Relaxed point defects in ZrAsIr (F-43m)

Each is one defect in a periodic cell, named by the atoms that it adds and removes. Nearby atoms may have rearranged, and its site needn't be the most stable one. Unless it was free, the lattice is the bulk crystal's, which may come from another functional.

One interstitial He atom (As4HeIr4Zr4), relaxed in r2SCAN with the lattice free:
13
Lattice="0 0 -6.1429 6.1429 0 0 6.1429 -6.1429 -6.1429" pbc="T T T"
As 6.204 -6.073 -9.292
Zr 9.255 -6.089 -9.276
Ir 4.65 -4.555 -7.738
Zr 6.188 -6.089 -6.2
As 9.239 -6.073 -6.185
Zr 3.112 -3.022 -6.2
As 6.204 -3.037 -6.185
Ir 7.721 -4.555 -4.667
Ir 4.65 -1.484 -4.667
As 3.097 -3.037 -3.149
Zr 6.188 -3.022 -3.134
Ir 1.579 -1.484 -1.595
He 4.65 -1.484 -1.595
